Relaxed structures from a DFT study of OSiO adsorbed on Si-terminated PtSi(011) (axes b < a < c)

They can include metastable forms and reference structures, such as a clean host or a free molecule. Learned potentials proposed many of the starting structures, and made any amorphous part.

A slab (O2Pt48Si49), relaxed in rev-vdW-DF2 with the first 48 atoms held:
99
Lattice="13.2958 0 0 -5.9615 11.8844 0 0 0 25" pbc="T T F"
Si 6.135 1.099 6
Si 12.101 1.52 6
Si 1.321 4.07 6
Si 7.286 4.491 6
Si -3.494 7.041 6
Si 2.472 7.462 6
Si 4.988 10.012 6
Si -2.342 10.433 6
Pt 3.877 0.831 6.859
Pt 8.06 2.352 6.859
Pt -0.938 3.802 6.859
Pt 3.245 5.323 6.859
Pt 7.544 6.773 6.859
Pt -1.569 8.294 6.859
Pt 2.729 9.744 6.859
Pt 6.912 11.265 6.859
Pt 10.164 0.376 7.21
Pt 1.167 1.826 7.21
Pt 5.35 3.347 7.21
Pt 9.648 4.797 7.21
Pt 0.535 6.318 7.21
Pt 4.834 7.768 7.21
Pt -4.279 9.289 7.21
Pt 0.019 10.739 7.21
Si 7.906 0.108 8.069
Si 10.422 2.658 8.069
Si 3.091 3.079 8.069
Si 5.607 5.629 8.069
Si -1.723 6.051 8.069
Si 0.793 8.601 8.069
Si 6.758 9.022 8.069
Si -4.021 11.572 8.069
Si 4.608 0.151 9.099
Si 7.124 2.701 9.099
Si -0.206 3.122 9.099
Si 2.31 5.672 9.099
Si 8.275 6.093 9.099
Si -2.505 8.643 9.099
Si 3.461 9.065 9.099
Si 5.977 11.615 9.099
Pt 0.567 0.984 9.958
Pt 4.866 2.433 9.958
Pt 9.049 3.955 9.958
Pt 0.051 5.405 9.958
Pt 4.234 6.926 9.958
Pt 8.533 8.376 9.958
Pt -0.58 9.897 9.958
Pt 3.719 11.347 9.958
Pt 5.793 9.407 10.247
Pt 6.952 0.473 10.267
Pt 11.173 1.966 10.266
Pt 2.14 3.445 10.272
Pt 6.354 4.925 10.261
Pt -2.671 6.41 10.261
Pt 1.544 7.906 10.262
Pt -3.269 10.874 10.284
Si 6.525 7.247 11.016
Si 2.845 1.301 11.127
Si 8.943 1.635 11.124
Si -1.964 4.267 11.116
Si 4.123 4.604 11.133
Si -0.687 7.581 11.128
Si 1.692 10.212 11.12
Si 7.796 10.561 11.12
Si -0.424 1.232 12.287
Si 5.515 1.637 12.297
Si 8.046 4.155 12.275
Si 0.728 4.622 12.295
Si 3.203 7.164 12.294
Si 9.219 7.58 12.279
Si -1.61 10.133 12.301
Si 4.384 10.56 12.28
Pt 10.541 0.974 13.046
Pt 10.021 5.386 13.034
Pt 5.214 8.346 12.954
Pt 0.388 11.337 13.038
Pt 1.55 2.45 13.055
Pt 5.701 3.938 13.095
Pt 7.255 6.347 13.063
Pt 0.902 6.922 13.066
Pt -3.95 9.846 13.137
Pt 3.549 0.402 13.209
Pt 7.829 1.893 13.207
Pt -1.237 3.392 13.197
Pt -1.794 7.843 13.214
Pt 2.43 9.343 13.202
Pt 6.694 10.825 13.206
Pt 3.054 4.899 13.255
Si 5.044 6.149 14.113
Si 7.386 8.621 14.102
Si 1.275 0.187 14.171
Si 3.81 2.697 14.163
Si 9.778 3.13 14.164
Si -1.018 5.676 14.166
Si 0.146 9.096 14.167
Si 2.668 11.63 14.166
O 5.192 6.483 15.737
O 7.254 8.253 15.718
Si 6.209 7.394 16.729

A slab (O2Pt48Si49), relaxed in rev-vdW-DF2 with the first 48 atoms held:
99
Lattice="13.2958 0 0 -5.9615 11.8844 0 0 0 25" pbc="T T F"
Si 6.135 1.099 6
Si 12.101 1.52 6
Si 1.321 4.07 6
Si 7.286 4.491 6
Si -3.494 7.041 6
Si 2.472 7.462 6
Si 4.988 10.012 6
Si -2.342 10.433 6
Pt 3.877 0.831 6.859
Pt 8.06 2.352 6.859
Pt -0.938 3.802 6.859
Pt 3.245 5.323 6.859
Pt 7.544 6.773 6.859
Pt -1.569 8.294 6.859
Pt 2.729 9.744 6.859
Pt 6.912 11.265 6.859
Pt 10.164 0.376 7.21
Pt 1.167 1.826 7.21
Pt 5.35 3.347 7.21
Pt 9.648 4.797 7.21
Pt 0.535 6.318 7.21
Pt 4.834 7.768 7.21
Pt -4.279 9.289 7.21
Pt 0.019 10.739 7.21
Si 7.906 0.108 8.069
Si 10.422 2.658 8.069
Si 3.091 3.079 8.069
Si 5.607 5.629 8.069
Si -1.723 6.051 8.069
Si 0.793 8.601 8.069
Si 6.758 9.022 8.069
Si -4.021 11.572 8.069
Si 4.608 0.151 9.099
Si 7.124 2.701 9.099
Si -0.206 3.122 9.099
Si 2.31 5.672 9.099
Si 8.275 6.093 9.099
Si -2.505 8.643 9.099
Si 3.461 9.065 9.099
Si 5.977 11.615 9.099
Pt 0.567 0.984 9.958
Pt 4.866 2.433 9.958
Pt 9.049 3.955 9.958
Pt 0.051 5.405 9.958
Pt 4.234 6.926 9.958
Pt 8.533 8.376 9.958
Pt -0.58 9.897 9.958
Pt 3.719 11.347 9.958
Pt 6.947 0.468 10.276
Pt 11.175 1.97 10.267
Pt 2.135 3.438 10.262
Pt 6.359 4.939 10.266
Pt -2.684 6.413 10.265
Pt 1.564 7.911 10.251
Pt 5.804 9.384 10.266
Pt -3.271 10.884 10.256
Si 2.845 1.297 11.124
Si 8.943 1.638 11.126
Si -1.963 4.262 11.12
Si 4.127 4.606 11.12
Si 6.507 7.24 11.122
Si -0.689 7.596 11.065
Si 1.705 10.216 11.117
Si 7.794 10.555 11.115
Si -0.425 1.227 12.295
Si 5.538 1.621 12.297
Si 8.033 4.163 12.291
Si 0.733 4.592 12.288
Si 3.228 7.167 12.281
Si 9.161 7.558 12.27
Si -1.59 10.141 12.287
Si 4.394 10.572 12.285
Pt 10.559 0.997 13.045
Pt 5.713 3.943 13.04
Pt 10.014 5.354 13.039
Pt 0.873 6.921 12.981
Pt 5.202 8.372 13.043
Pt -3.918 9.878 13.019
Pt 1.547 2.422 13.061
Pt 0.386 11.291 13.11
Pt 3.577 0.42 13.207
Pt 7.825 1.864 13.208
Pt -1.225 3.428 13.249
Pt 3.021 4.877 13.202
Pt 7.236 6.349 13.2
Pt -1.845 7.836 13.152
Pt 2.451 9.355 13.208
Pt 6.69 10.806 13.198
Si -0.998 5.718 14.117
Si 0.201 9.026 14.117
Si 1.299 0.145 14.164
Si 3.821 2.717 14.163
Si 9.764 3.128 14.155
Si 4.96 6.116 14.164
Si 7.467 8.645 14.163
Si 2.704 11.63 14.173
O -0.969 6.155 15.713
O -0.25 8.794 15.688
Si -1.622 7.758 15.818

A slab (O2Pt48Si49), relaxed in rev-vdW-DF2 with the first 48 atoms held:
99
Lattice="13.2958 0 0 -5.9615 11.8844 0 0 0 25" pbc="T T F"
Si 6.135 1.099 6
Si 12.101 1.52 6
Si 1.321 4.07 6
Si 7.286 4.491 6
Si -3.494 7.041 6
Si 2.472 7.462 6
Si 4.988 10.012 6
Si -2.342 10.433 6
Pt 3.877 0.831 6.859
Pt 8.06 2.352 6.859
Pt -0.938 3.802 6.859
Pt 3.245 5.323 6.859
Pt 7.544 6.773 6.859
Pt -1.569 8.294 6.859
Pt 2.729 9.744 6.859
Pt 6.912 11.265 6.859
Pt 10.164 0.376 7.21
Pt 1.167 1.826 7.21
Pt 5.35 3.347 7.21
Pt 9.648 4.797 7.21
Pt 0.535 6.318 7.21
Pt 4.834 7.768 7.21
Pt -4.279 9.289 7.21
Pt 0.019 10.739 7.21
Si 7.906 0.108 8.069
Si 10.422 2.658 8.069
Si 3.091 3.079 8.069
Si 5.607 5.629 8.069
Si -1.723 6.051 8.069
Si 0.793 8.601 8.069
Si 6.758 9.022 8.069
Si -4.021 11.572 8.069
Si 4.608 0.151 9.099
Si 7.124 2.701 9.099
Si -0.206 3.122 9.099
Si 2.31 5.672 9.099
Si 8.275 6.093 9.099
Si -2.505 8.643 9.099
Si 3.461 9.065 9.099
Si 5.977 11.615 9.099
Pt 0.567 0.984 9.958
Pt 4.866 2.433 9.958
Pt 9.049 3.955 9.958
Pt 0.051 5.405 9.958
Pt 4.234 6.926 9.958
Pt 8.533 8.376 9.958
Pt -0.58 9.897 9.958
Pt 3.719 11.347 9.958
Pt 11.169 1.996 10.228
Pt -2.673 6.419 10.235
Pt 6.942 0.484 10.295
Pt 2.152 3.437 10.28
Pt 6.369 4.931 10.253
Pt 1.543 7.898 10.252
Pt 5.826 9.369 10.287
Pt -3.286 10.884 10.271
Si 2.869 1.291 11.124
Si 8.869 1.733 11.126
Si -1.988 4.285 11.134
Si 4.159 4.588 11.136
Si 6.54 7.215 11.124
Si -0.687 7.579 11.117
Si 1.677 10.207 11.077
Si 7.77 10.563 11.254
Si -0.36 1.211 12.246
Si 4.418 10.377 12.181
Si 5.631 1.625 12.318
Si 0.736 4.568 12.285
Si 3.25 7.102 12.281
Si 9.203 7.619 12.288
Si -1.564 10.148 12.283
Si 8.148 4.148 12.441
Pt 10.582 0.82 12.721
Pt 5.793 3.928 13.048
Pt 10.056 5.486 12.986
Pt 0.904 6.871 13.025
Pt 5.252 8.311 13.042
Pt 1.583 2.401 13.068
Pt 2.402 9.265 13.117
Pt -3.917 9.918 13.076
Pt 0.423 11.309 13.131
Pt 3.651 0.427 13.202
Pt -1.265 3.385 13.194
Pt 3.05 4.827 13.213
Pt 7.277 6.358 13.218
Pt -1.772 7.895 13.202
Pt 7.966 1.88 13.367
Pt 6.708 10.861 13.599
Si -1.037 5.672 14.074
Si 2.673 11.518 14.05
Si 1.407 0.223 14.209
Si 3.892 2.709 14.208
Si 4.993 6.07 14.172
Si 7.529 8.616 14.235
Si 0.155 9.053 14.174
Si 10.156 2.519 14.5
Si 11.055 0.021 15.066
O 3.594 11.215 15.416
O 10.883 1.552 15.723

A slab (O2Pt48Si49), relaxed in rev-vdW-DF2 with the first 48 atoms held:
99
Lattice="13.2958 0 0 -5.9615 11.8844 0 0 0 25" pbc="T T F"
Si 6.135 1.099 6
Si 12.101 1.52 6
Si 1.321 4.07 6
Si 7.286 4.491 6
Si -3.494 7.041 6
Si 2.472 7.462 6
Si 4.988 10.012 6
Si -2.342 10.433 6
Pt 3.877 0.831 6.859
Pt 8.06 2.352 6.859
Pt -0.938 3.802 6.859
Pt 3.245 5.323 6.859
Pt 7.544 6.773 6.859
Pt -1.569 8.294 6.859
Pt 2.729 9.744 6.859
Pt 6.912 11.265 6.859
Pt 10.164 0.376 7.21
Pt 1.167 1.826 7.21
Pt 5.35 3.347 7.21
Pt 9.648 4.797 7.21
Pt 0.535 6.318 7.21
Pt 4.834 7.768 7.21
Pt -4.279 9.289 7.21
Pt 0.019 10.739 7.21
Si 7.906 0.108 8.069
Si 10.422 2.658 8.069
Si 3.091 3.079 8.069
Si 5.607 5.629 8.069
Si -1.723 6.051 8.069
Si 0.793 8.601 8.069
Si 6.758 9.022 8.069
Si -4.021 11.572 8.069
Si 4.608 0.151 9.099
Si 7.124 2.701 9.099
Si -0.206 3.122 9.099
Si 2.31 5.672 9.099
Si 8.275 6.093 9.099
Si -2.505 8.643 9.099
Si 3.461 9.065 9.099
Si 5.977 11.615 9.099
Pt 0.567 0.984 9.958
Pt 4.866 2.433 9.958
Pt 9.049 3.955 9.958
Pt 0.051 5.405 9.958
Pt 4.234 6.926 9.958
Pt 8.533 8.376 9.958
Pt -0.58 9.897 9.958
Pt 3.719 11.347 9.958
Pt 6.952 0.471 10.266
Pt 11.173 1.968 10.266
Pt 2.138 3.444 10.267
Pt 6.362 4.933 10.265
Pt -2.675 6.413 10.256
Pt 1.542 7.906 10.262
Pt 5.796 9.402 10.251
Pt -3.27 10.876 10.277
Si 2.842 1.3 11.126
Si 8.942 1.635 11.122
Si -1.968 4.271 11.115
Si 4.116 4.612 11.12
Si 6.525 7.247 11.065
Si -0.69 7.582 11.124
Si 1.693 10.211 11.12
Si 7.793 10.561 11.118
Si -0.429 1.24 12.285
Si 5.508 1.619 12.291
Si 8.036 4.149 12.27
Si 0.714 4.626 12.295
Si 3.202 7.17 12.287
Si 9.204 7.583 12.287
Si -1.608 10.134 12.297
Si 4.386 10.555 12.28
Pt 10.538 0.975 13.043
Pt 1.544 2.457 13.046
Pt 5.684 3.924 13.04
Pt 10.012 5.384 13.019
Pt 5.221 8.339 12.98
Pt 0.39 11.331 13.04
Pt 0.898 6.925 13.061
Pt -3.95 9.864 13.111
Pt 3.545 0.402 13.208
Pt 7.819 1.886 13.199
Pt -1.249 3.397 13.198
Pt 3.04 4.898 13.249
Pt 7.258 6.321 13.153
Pt -1.801 7.842 13.208
Pt 2.432 9.343 13.201
Pt 6.689 10.841 13.208
Si 4.985 6.128 14.115
Si 7.403 8.683 14.118
Si 1.275 0.203 14.172
Si 3.807 2.702 14.155
Si 9.767 3.123 14.163
Si -1.027 5.683 14.164
Si 0.142 9.09 14.163
Si 2.67 11.632 14.163
O 5.36 6.351 15.713
O 7.396 8.175 15.689
Si 7.087 6.484 15.82
